Relaxed point defects in AgCu7 (P4/mmm)

Each is one defect in a periodic cell, named by the atoms that it adds and removes. Nearby atoms may have rearranged, and its site needn't be the most stable one. Unless it was free, the lattice is the bulk crystal's, which may come from another functional.

One Cu vacancy (Ag12Cu83), relaxed in r2SCAN:
95
Lattice="5.2789 -7.9184 0 5.2789 7.9184 0 -2.6395 2.6395 14.0222" pbc="T T T"
Ag 5.287 -5.287 0.06
Ag 0.009 0.009 0.061
Ag 2.633 0.007 0.055
Ag 2.632 2.63 0.061
Cu 3.962 -3.96 2.015
Cu 6.597 -3.923 2.011
Cu 1.321 -1.356 2.009
Cu 3.956 -1.32 2.013
Cu 6.597 -1.311 2.008
Cu 3.993 1.317 2.007
Cu 6.598 1.319 2.004
Cu 9.203 1.322 2.01
Cu 6.6 3.95 2.008
Cu 3.956 3.958 2.015
Cu 3.962 6.6 2.015
Cu 5.305 -5.305 3.628
Cu 0.027 0.028 3.625
Cu 2.613 0.026 3.627
Cu 2.612 2.612 3.626
Cu 2.64 -2.636 3.679
Cu 5.278 -2.643 3.679
Cu 5.277 -0.002 3.677
Cu 7.919 -0.001 3.676
Cu 5.277 2.64 3.676
Cu 7.919 2.641 3.677
Cu 2.64 5.275 3.678
Cu 5.279 5.282 3.677
Cu 3.966 -3.968 5.335
Cu 1.319 -1.296 5.326
Cu 3.951 -1.311 5.332
Cu 6.6 -1.32 5.341
Cu 1.321 1.319 5.334
Cu 3.94 1.321 5.326
Cu 6.598 1.319 5.342
Cu 9.257 1.319 5.325
Cu 1.321 3.937 5.327
Cu 3.952 3.951 5.333
Cu 6.596 3.96 5.34
Cu 3.967 6.607 5.332
Cu 2.636 -2.634 6.996
Cu 5.281 -2.642 6.996
Cu 0 0.002 7.016
Cu 2.64 0.004 7.016
Cu 5.272 0.003 7.003
Cu 7.926 0.001 7.003
Cu 0.003 2.634 7.015
Cu 2.64 2.636 7.017
Cu 5.271 2.636 7.004
Cu 7.923 2.635 7.002
Cu 2.641 5.276 6.999
Cu 5.277 5.284 6.999
Cu 3.957 -3.956 8.666
Cu 1.319 -1.322 8.679
Cu 3.961 -1.325 8.672
Cu 6.599 -1.319 8.671
Cu -1.323 1.32 8.678
Cu 1.321 1.318 8.686
Cu 3.962 1.321 8.687
Cu 6.598 1.318 8.674
Cu 1.321 3.964 8.674
Cu 3.961 3.963 8.679
Cu 6.598 3.96 8.666
Cu 3.958 6.594 8.682
Cu 2.643 -2.647 10.347
Cu 5.275 -2.645 10.347
Cu 5.279 -0.007 10.35
Cu -0.005 2.649 10.347
Cu 7.921 2.647 10.345
Cu -0.004 0.004 10.352
Cu 2.645 -0.008 10.352
Cu 2.636 2.645 10.352
Cu 5.287 2.644 10.351
Cu 2.633 5.277 10.353
Cu 5.285 5.275 10.353
Cu 2.64 7.923 10.351
Cu 3.958 -3.958 12.049
Cu 1.324 -1.322 12.015
Cu 3.96 -1.342 12.029
Cu -1.321 1.342 12.027
Cu 1.317 1.321 12.012
Cu 3.962 1.316 12.013
Cu 6.602 1.322 12.015
Cu 1.303 3.96 12.031
Cu 3.961 3.96 12.016
Cu 6.618 3.958 12.032
Cu 1.316 6.598 12.016
Cu 3.959 6.602 12.014
Ag 0 0.006 14.018
Ag 2.639 -0.006 14.018
Ag 5.279 -0.007 14.02
Ag 2.637 2.637 14.015
Ag 5.283 2.636 14.018
Ag 2.636 5.282 14.017
Ag 5.283 5.281 14.016
Ag 2.639 7.926 14.018
